Relaxed structures: Cmcm LaRh(010) on Pmmn TaNi3(001)

4 cells of LaRh(010) on 3 of TaNi3(001), with [001] along [100]; the film is strained by +2.5% and −4.6% in the plane and +1.5% along its normal. The learned potential PET-MAD placed the film on the substrate, for up to three pairs of terminations. DFT then relaxed up to 6 Å on each side of the interface, with the rest of the substrate held and the rest of the film rigid, and the same atoms of each slab alone.

The interface (16 La, 54 Ni, 16 Rh and 18 Ta atoms), relaxed in r2SCAN+rVV10:
104
Lattice="4.1985 0 0 0 15.1287 0 0 0 35.84" pbc="T T F"
Ni 2.099 1.278 6.549
Ni 2.1 3.763 6.549
Ni 2.099 6.321 6.549
Ni 2.1 8.806 6.549
Ni 2.099 11.364 6.549
Ni 2.1 13.849 6.549
Ni 0.001 2.52 7.198
Ni 0.001 7.562 7.198
Ni 0.001 12.605 7.198
Ta 0.002 0 7.352
Ta 0.002 5.043 7.352
Ta 0.002 10.086 7.352
Ta 2.1 2.522 8.679
Ta 2.1 7.565 8.679
Ta 2.1 12.608 8.679
Ni 2.101 0.001 8.861
Ni 2.101 5.043 8.861
Ni 2.101 10.086 8.861
Ni 0.001 1.249 9.542
Ni 0.001 3.792 9.542
Ni 0.001 6.292 9.542
Ni 0.001 8.835 9.542
Ni 0.001 11.335 9.542
Ni 0.001 13.878 9.542
Ni 2.1 1.267 10.974
Ni 2.099 3.776 10.973
Ni 2.1 6.31 10.974
Ni 2.099 8.819 10.973
Ni 2.1 11.353 10.974
Ni 2.099 13.861 10.973
Ni 0 2.521 11.686
Ni 0 7.564 11.686
Ni 0 12.607 11.686
Ta 0 0 11.823
Ta 0 5.043 11.823
Ta 0 10.086 11.823
Ta 2.099 2.521 13.176
Ta 2.099 7.564 13.176
Ta 2.099 12.607 13.176
Ni 2.099 0 13.313
Ni 2.099 5.043 13.313
Ni 2.099 10.086 13.313
Ni 4.198 1.261 14.027
Ni 0 3.794 14.041
Ni 0 6.292 14.041
Ni 4.198 8.825 14.027
Ni 4.198 11.338 14.028
Ni 4.198 13.877 14.028
Ni 2.098 1.263 15.439
Ni 2.098 8.823 15.439
Ni 2.098 3.791 15.468
Ni 2.098 6.295 15.468
Ni 2.098 11.359 15.451
Ni 2.098 13.856 15.451
Ni 4.196 12.607 16.124
Ni 4.196 2.532 16.154
Ni 4.196 7.554 16.154
Ta 4.197 0.009 16.339
Ta 4.197 10.077 16.339
Ta 4.197 5.043 16.391
Ta 2.097 2.472 17.601
Ta 2.097 7.614 17.601
Ni 2.097 10.099 17.716
Ta 2.097 12.607 17.658
Ni 2.097 15.116 17.715
Ni 2.096 5.043 17.897
Ni 4.195 3.777 18.541
Ni 4.195 6.309 18.541
Ni 4.195 11.364 18.506
Ni 4.195 13.851 18.506
Ni 4.195 1.284 18.601
Ni 4.195 8.802 18.601
La 2.091 10.639 20.578
La 2.091 14.577 20.577
La 2.091 3.179 20.715
La 2.091 6.909 20.714
Rh 4.189 5.044 20.891
Rh 4.186 12.608 20.909
Rh 4.189 1.327 21.256
Rh 4.188 8.762 21.256
Rh 2.088 5.045 23.115
Rh 2.085 12.609 23.06
Rh 2.088 1.264 23.251
Rh 2.087 8.826 23.251
La 4.186 10.747 23.716
La 4.186 14.472 23.715
La 4.187 3.163 23.783
La 4.187 6.927 23.783
La 2.087 1.262 26.368
La 2.087 5.044 26.368
La 2.087 8.826 26.368
La 2.087 12.609 26.368
Rh 4.186 3.153 26.892
Rh 4.186 6.935 26.892
Rh 4.186 10.717 26.892
Rh 4.186 14.499 26.892
Rh 2.082 3.14 28.905
Rh 2.082 6.922 28.905
Rh 2.082 10.704 28.905
Rh 2.082 14.486 28.905
La 4.191 1.254 29.478
La 4.191 5.036 29.478
La 4.191 8.818 29.478
La 4.191 12.6 29.478

The strained slab of Cmcm LaRh(010) alone (16 La and 16 Rh atoms), relaxed in r2SCAN+rVV10:
32
Lattice="4.1985 0 0 0 15.1287 0 0 0 22.4" pbc="T T F"
La 2.087 3.153 6.691
La 2.088 6.935 6.691
La 2.089 10.717 6.691
La 2.089 14.499 6.691
Rh 4.181 1.261 7.289
Rh 4.177 5.043 7.289
Rh 4.184 8.825 7.288
Rh 4.179 12.607 7.289
Rh 2.082 1.265 9.264
Rh 2.079 5.047 9.264
Rh 2.085 8.829 9.264
Rh 2.081 12.612 9.264
La 4.183 3.156 9.847
La 4.184 6.939 9.847
La 4.184 10.721 9.847
La 4.183 14.503 9.847
La 2.084 1.265 12.482
La 2.084 5.048 12.482
La 2.084 8.83 12.482
La 2.084 12.612 12.482
Rh 4.184 3.156 13.006
Rh 4.184 6.938 13.006
Rh 4.184 10.72 13.006
Rh 4.184 14.503 13.006
Rh 2.079 3.143 15.019
Rh 2.079 6.925 15.019
Rh 2.079 10.707 15.019
Rh 2.079 14.49 15.019
La 4.188 1.257 15.592
La 4.188 5.039 15.592
La 4.188 8.821 15.592
La 4.188 12.604 15.592
